Relaxed structures: R-3m B13C2(01-15) on Fd-3m Si(110)

2 cells of B13C2(01-15) on 5 of Si(110), with [1-321] along [1-11]; the film is strained by +3.0% and −1.3% in the plane and −0.3% along its normal. The learned potential PET-MAD placed the film on the substrate, for up to three pairs of terminations. DFT then relaxed up to 6 Å on each side of the interface, with the rest of the substrate held and the rest of the film rigid, and the same atoms of each slab alone.

The interface (130 B, 20 C, 10 H and 120 Si atoms), relaxed in r2SCAN+rVV10:
280
Lattice="-7.6806 5.431 0 -3.8403 -10.862 0 0 0 48" pbc="T T F"
H -3.832 -8.639 6.916
H -9.589 -6.282 6.916
H -5.749 -6.282 6.916
H -7.672 -3.208 6.916
H -3.832 -3.208 6.916
H -9.589 -0.851 6.916
H -5.749 -0.851 6.916
H -1.909 -0.851 6.916
H -7.672 2.223 6.916
H -3.832 2.223 6.916
Si -3.832 -9.507 8.133
Si -9.593 -5.411 8.132
Si -5.753 -5.411 8.132
Si -1.913 -5.411 8.132
Si -7.672 -4.076 8.133
Si -3.832 -4.076 8.133
Si -5.753 0.02 8.132
Si -1.913 0.02 8.132
Si -7.672 1.355 8.133
Si -3.832 1.355 8.133
Si -7.675 -8.139 10.033
Si -3.834 -8.139 10.033
Si -9.594 -6.785 10.031
Si -5.754 -6.785 10.031
Si -7.675 -2.708 10.033
Si -3.834 -2.708 10.033
Si -9.594 -1.354 10.031
Si -5.754 -1.354 10.031
Si -1.913 -1.354 10.031
Si -7.675 2.723 10.033
Si -3.836 -9.503 11.945
Si -9.598 -5.427 11.946
Si -5.758 -5.427 11.946
Si -1.918 -5.427 11.946
Si -7.677 -4.072 11.945
Si -3.836 -4.072 11.945
Si -5.758 0.004 11.946
Si -1.918 0.004 11.946
Si -7.677 1.359 11.945
Si -3.836 1.359 11.945
Si -3.84 -8.147 13.86
Si -5.76 -6.789 13.86
Si -7.681 -2.716 13.86
Si -3.84 -2.716 13.86
Si -9.601 -1.358 13.86
Si -5.76 -1.358 13.86
Si -1.92 -1.358 13.86
Si -7.681 2.716 13.86
Si -3.84 2.716 13.86
Si -5.76 4.073 13.86
Si -3.84 -9.504 15.78
Si -9.601 -5.431 15.78
Si -5.76 -5.431 15.78
Si -1.92 -5.431 15.78
Si -7.681 -4.073 15.78
Si -3.84 -4.073 15.78
Si -5.76 0 15.78
Si -1.92 0 15.78
Si -7.681 1.358 15.78
Si -3.84 1.358 15.78
Si -3.84 -8.147 17.7
Si -5.76 -6.789 17.7
Si -7.681 -2.716 17.7
Si -3.84 -2.716 17.7
Si -9.601 -1.358 17.7
Si -5.76 -1.358 17.7
Si -1.92 -1.358 17.7
Si -7.681 2.716 17.7
Si -3.84 2.715 17.7
Si -5.76 4.073 17.7
Si -3.84 -9.504 19.62
Si -9.601 -5.431 19.62
Si -5.76 -5.431 19.62
Si -1.92 -5.431 19.62
Si -7.681 -4.073 19.62
Si -3.84 -4.073 19.62
Si -5.76 0 19.62
Si -1.92 0 19.62
Si -7.681 1.358 19.62
Si -3.84 1.358 19.62
Si -3.84 -8.147 21.54
Si -5.76 -6.789 21.54
Si -7.681 -2.716 21.54
Si -3.84 -2.716 21.54
Si -9.601 -1.358 21.54
Si -5.76 -1.358 21.54
Si -1.92 -1.358 21.54
Si -7.681 2.716 21.54
Si -3.84 2.715 21.54
Si -5.76 4.073 21.54
Si -3.84 -9.504 23.46
Si -9.601 -5.431 23.46
Si -5.76 -5.431 23.46
Si -1.92 -5.431 23.46
Si -7.681 -4.073 23.46
Si -3.84 -4.073 23.46
Si -5.76 0 23.46
Si -1.92 0 23.46
Si -7.681 1.358 23.46
Si -3.84 1.358 23.46
Si -3.775 -8.119 25.335
Si -5.78 -6.91 25.266
Si -9.598 -6.776 25.408
Si -7.69 -2.712 25.384
Si -3.863 -2.656 25.371
Si -9.578 -1.301 25.384
Si -1.896 -1.344 25.403
Si -7.661 2.731 25.369
Si -3.896 2.668 25.374
Si -5.803 -1.309 25.52
Si -5.781 -5.531 27.091
Si -3.728 -9.428 27.247
Si -7.701 -4.161 27.236
Si -3.927 -4.128 27.18
Si -3.897 1.226 27.241
Si -9.557 0.098 27.288
Si -1.812 0.114 27.255
Si -9.605 -5.513 27.41
Si -7.68 1.496 27.353
Si -5.888 -0.01 27.608
Si -5.538 -6.861 28.974
Si -5.043 -3.146 28.968
Si -3.384 2.387 29.142
Si -3.557 -8.137 29.196
Si -7.447 -2.84 29.18
Si -9.535 -1.152 29.232
Si -1.432 -0.787 29.369
Si -7.867 2.715 29.353
Si -9.582 -6.569 29.594
Si -6.352 -0.764 30.051
C -3.243 -0.759 30.083
B -6.163 -4.326 30.331
B -4.476 -1.796 30.304
C -6.277 -5.907 30.423
B -3.617 0.709 30.421
B -7.595 -6.848 30.453
B -3.402 -9.169 30.888
B -9.451 -0.012 30.89
B -0.232 0.053 30.918
B -8.794 1.664 30.887
B -4.462 -3.498 31.001
B -6.492 -8.965 31.167
B -10.012 -5.128 31.214
B -7.228 -3.026 31.285
B -2.822 -1.107 31.42
B -7.764 0.281 31.37
B -2.853 -4.112 31.49
B -4.949 -9.479 31.676
B -5.396 -6.244 31.706
B -5.279 2.664 31.659
B -5.333 -2.166 31.797
B -4.214 1.383 31.824
B -7.469 -7.787 31.879
B -5.882 -3.797 31.926
C -8.498 -2.554 32.127
B -9.808 -3.526 32.151
B -8.759 -0.899 32.281
B -7.776 1.86 32.304
C -6.623 3.015 32.263
B -6.98 4.604 32.29
B -3.798 -8.312 32.419
C -4.128 -6.712 32.411
B -2.799 -5.722 32.387
B -1.766 -2.968 32.446
B -0.936 -0.264 32.542
C -2.114 -1.378 32.628
B -9.613 -5.087 33.048
B -6.978 -6.772 33.17
B -6.357 -4.996 33.162
B -5.041 -1.302 33.183
B -7.63 0.292 33.163
B -4.479 0.378 33.176
B -2.729 -4.2 33.344
B -4.681 -9.567 33.426
B -7.87 -2.615 33.456
B -5.219 -6.38 33.586
B -3.334 -0.968 33.606
B -6.01 2.91 33.594
B -8.035 -5.476 33.77
B -10.62 -3.723 33.797
B -9.298 -0.118 33.822
B -6.093 -0.062 33.845
B -8.678 1.631 33.845
B -11.234 -5.476 33.852
C -5.914 -9.21 34.407
C -3.95 -3.811 34.367
B -6.182 -7.62 34.499
B -5.219 -4.845 34.498
B -4.256 -2.206 34.495
B -3.31 0.584 34.489
B -7.85 -7.067 34.705
B -6.908 -4.293 34.691
C -7.191 -2.695 34.728
B -5.927 -1.652 34.696
B -4.978 1.127 34.7
C -5.235 2.728 34.776
B -5.071 -6.441 35.349
B -10.168 -2.765 35.286
B -9.561 -1.038 35.287
B -3.151 -1.01 35.349
B -8.248 2.666 35.286
B -7.641 4.394 35.287
B -7.831 -5.548 35.602
B -5.911 -0.117 35.602
B -5.257 -9.389 35.666
B -3.336 -3.958 35.666
B -8.425 -2.37 35.726
B -6.505 3.062 35.726
B -6.696 -6.88 36.035
B -3.506 -6.908 35.979
B -6.096 -5.158 36.039
B -1.586 -1.477 35.979
B -4.776 -1.449 36.035
B -4.176 0.273 36.039
C -9.134 -5.194 36.481
C -7.214 0.237 36.481
B -10.322 -6.267 36.612
B -9.362 -3.616 36.612
B -8.402 -0.836 36.612
B -7.442 1.815 36.612
B -3.344 -8.498 36.849
B -2.389 -5.725 36.838
B -1.424 -3.067 36.849
B -0.469 -0.294 36.838
C -4.587 -9.556 36.93
C -2.667 -4.125 36.93
B -6.962 -7.88 37.454
B -5.629 -4.163 37.451
B -8.224 -2.431 37.481
B -5.042 -2.449 37.454
B -3.709 1.269 37.451
B -6.304 3 37.481
B -8.214 -5.426 37.555
B -6.294 0.005 37.555
B -3.299 -6.972 37.759
B -1.378 -1.541 37.759
B -5.808 -9.203 37.904
B -3.888 -3.772 37.904
B -6.705 -2.851 38.143
B -4.785 2.58 38.143
B -9.821 -2.865 38.181
B -9.249 -1.152 38.187
B -7.901 2.566 38.181
B -7.329 4.279 38.187
C -4.541 -6.611 38.729
C -2.621 -1.18 38.729
B -5.758 -7.645 38.784
B -4.821 -5.043 38.791
B -3.837 -2.214 38.784
B -2.901 0.387 38.791
C -7.714 -5.508 38.949
C -5.793 -0.077 38.949
B -7.448 -7.084 38.993
B -6.508 -4.461 39.011
B -5.527 -1.653 38.993
B -4.588 0.97 39.011
B -9.063 -5.1 39.429
B -7.142 0.331 39.429
B -10.695 -5.534 39.489
B -10.199 -3.928 39.489
B -8.775 -0.103 39.489
B -8.278 1.503 39.489
B -5.57 -9.279 39.699
B -3.65 -3.848 39.699
B -6.314 -2.947 39.828
B -4.394 2.484 39.828
B -3.939 -6.733 40.045
B -2.019 -1.302 40.045
B -3.999 -9.758 40.221
B -6.686 -8.055 40.201
B -2.079 -4.327 40.221
B -5.287 -4.15 40.21
B -4.766 -2.624 40.201
B -3.367 1.281 40.21
B -3.13 -8.429 40.749
B -2.152 -5.963 40.69
B -1.21 -2.998 40.749
B -0.232 -0.532 40.69
C -3.035 -7.03 41.134
C -1.115 -1.599 41.134

The strained slab of R-3m B13C2(01-15) alone (130 B and 20 C atoms), relaxed in r2SCAN+rVV10:
150
Lattice="-7.6806 5.431 0 -3.8403 -10.862 0 0 0 24" pbc="T T F"
C -5.625 -6.259 6.413
C -3.705 -0.828 6.414
B -5.392 -4.864 6.72
B -3.471 0.567 6.72
B -6.371 -7.437 6.801
B -4.45 -2.006 6.801
B -6.371 -9.053 7.384
B -11.366 -5.315 7.429
B -10.849 -3.804 7.417
B -4.451 -3.622 7.384
B -9.446 0.116 7.429
B -8.929 1.627 7.417
B -4.785 -6.488 7.618
B -2.866 -1.057 7.619
B -9.847 -4.987 7.815
B -7.926 0.443 7.815
B -4.777 -9.526 7.934
B -2.856 -4.095 7.934
B -7.058 -2.842 7.977
B -5.138 2.591 7.977
B -7.328 -7.827 8.159
B -5.919 -4.059 8.164
B -5.408 -2.397 8.16
B -3.999 1.372 8.165
C -8.4 -2.446 8.536
C -6.48 2.985 8.536
B -9.655 -3.479 8.633
B -7.734 1.952 8.633
B -8.7 -0.85 8.653
B -6.78 4.581 8.653
B -3.67 -8.308 8.813
C -4.01 -6.739 8.838
B -2.739 -5.732 8.826
B -1.75 -2.877 8.813
C -2.09 -1.308 8.838
B -0.819 -0.302 8.826
B -6.916 -6.779 9.489
B -9.475 -5.077 9.514
B -6.347 -5.086 9.49
B -4.996 -1.348 9.489
B -4.426 0.345 9.49
B -7.555 0.353 9.514
B -4.597 -9.596 9.742
B -2.677 -4.165 9.742
B -5.192 -6.401 9.903
B -7.816 -2.556 9.886
B -3.272 -0.97 9.903
B -5.896 2.875 9.886
B -11.143 -5.499 10.195
B -7.95 -5.499 10.172
B -10.545 -3.75 10.195
B -9.223 -0.068 10.195
B -6.029 -0.068 10.172
B -8.624 1.681 10.195
C -5.833 -9.244 10.725
C -3.913 -3.813 10.725
B -6.113 -7.644 10.822
B -5.163 -4.865 10.81
B -4.193 -2.213 10.822
B -3.243 0.566 10.81
B -7.782 -7.09 11.037
B -6.834 -4.32 11.024
B -5.861 -1.659 11.037
B -4.914 1.111 11.024
C -7.1 -2.72 11.107
C -5.18 2.712 11.107
B -10.101 -2.775 11.625
B -9.494 -1.048 11.626
B -8.181 2.656 11.625
B -7.574 4.383 11.626
B -5.004 -6.451 11.688
B -3.084 -1.02 11.688
B -7.764 -5.558 11.941
B -5.844 -0.127 11.941
B -5.189 -9.399 12.005
B -3.269 -3.968 12.005
B -8.358 -2.38 12.065
B -6.438 3.051 12.065
B -3.439 -6.918 12.317
B -1.519 -1.487 12.317
B -6.628 -6.89 12.374
B -6.029 -5.168 12.378
B -4.708 -1.459 12.374
B -4.109 0.263 12.378
C -9.067 -5.205 12.82
C -7.146 0.226 12.82
B -10.255 -6.277 12.951
B -9.295 -3.626 12.951
B -8.335 -0.846 12.951
B -7.375 1.805 12.951
B -3.277 -8.509 13.188
B -2.322 -5.735 13.177
B -1.357 -3.078 13.188
B -0.402 -0.304 13.177
C -4.52 -9.566 13.269
C -2.6 -4.136 13.269
B -6.895 -7.891 13.793
B -5.562 -4.173 13.79
B -4.975 -2.46 13.793
B -8.157 -2.442 13.82
B -3.642 1.258 13.79
B -6.237 2.99 13.82
B -8.147 -5.436 13.894
B -6.227 -0.005 13.894
B -3.231 -6.982 14.098
B -1.311 -1.551 14.098
B -5.74 -9.214 14.243
B -3.82 -3.783 14.243
B -9.754 -2.875 14.519
B -6.638 -2.861 14.482
B -9.181 -1.163 14.526
B -7.834 2.556 14.519
B -4.718 2.57 14.482
B -7.261 4.268 14.526
B -5.69 -7.655 15.123
C -4.474 -6.621 15.068
B -4.754 -5.054 15.13
B -3.77 -2.224 15.123
C -2.554 -1.19 15.068
B -2.834 0.377 15.13
B -7.38 -7.094 15.332
C -7.646 -5.518 15.288
B -5.46 -1.663 15.332
C -5.726 -0.087 15.288
B -6.441 -4.471 15.35
B -4.521 0.96 15.35
B -10.628 -5.544 15.828
B -8.995 -5.11 15.768
B -10.131 -3.938 15.828
B -8.708 -0.113 15.828
B -7.075 0.321 15.768
B -8.211 1.493 15.828
B -5.503 -9.289 16.038
B -3.583 -3.858 16.038
B -6.247 -2.957 16.167
B -4.327 2.474 16.167
B -3.872 -6.743 16.384
B -1.952 -1.312 16.384
B -6.619 -8.065 16.54
B -5.22 -4.16 16.549
B -4.699 -2.634 16.54
B -3.3 1.271 16.549
B -3.932 -9.768 16.559
B -2.012 -4.337 16.559
B -9.766 -0.543 17.029
B -7.846 4.888 17.029
B -3.063 -8.439 17.088
B -1.143 -3.008 17.088
C -2.968 -7.041 17.473
C -1.048 -1.61 17.473
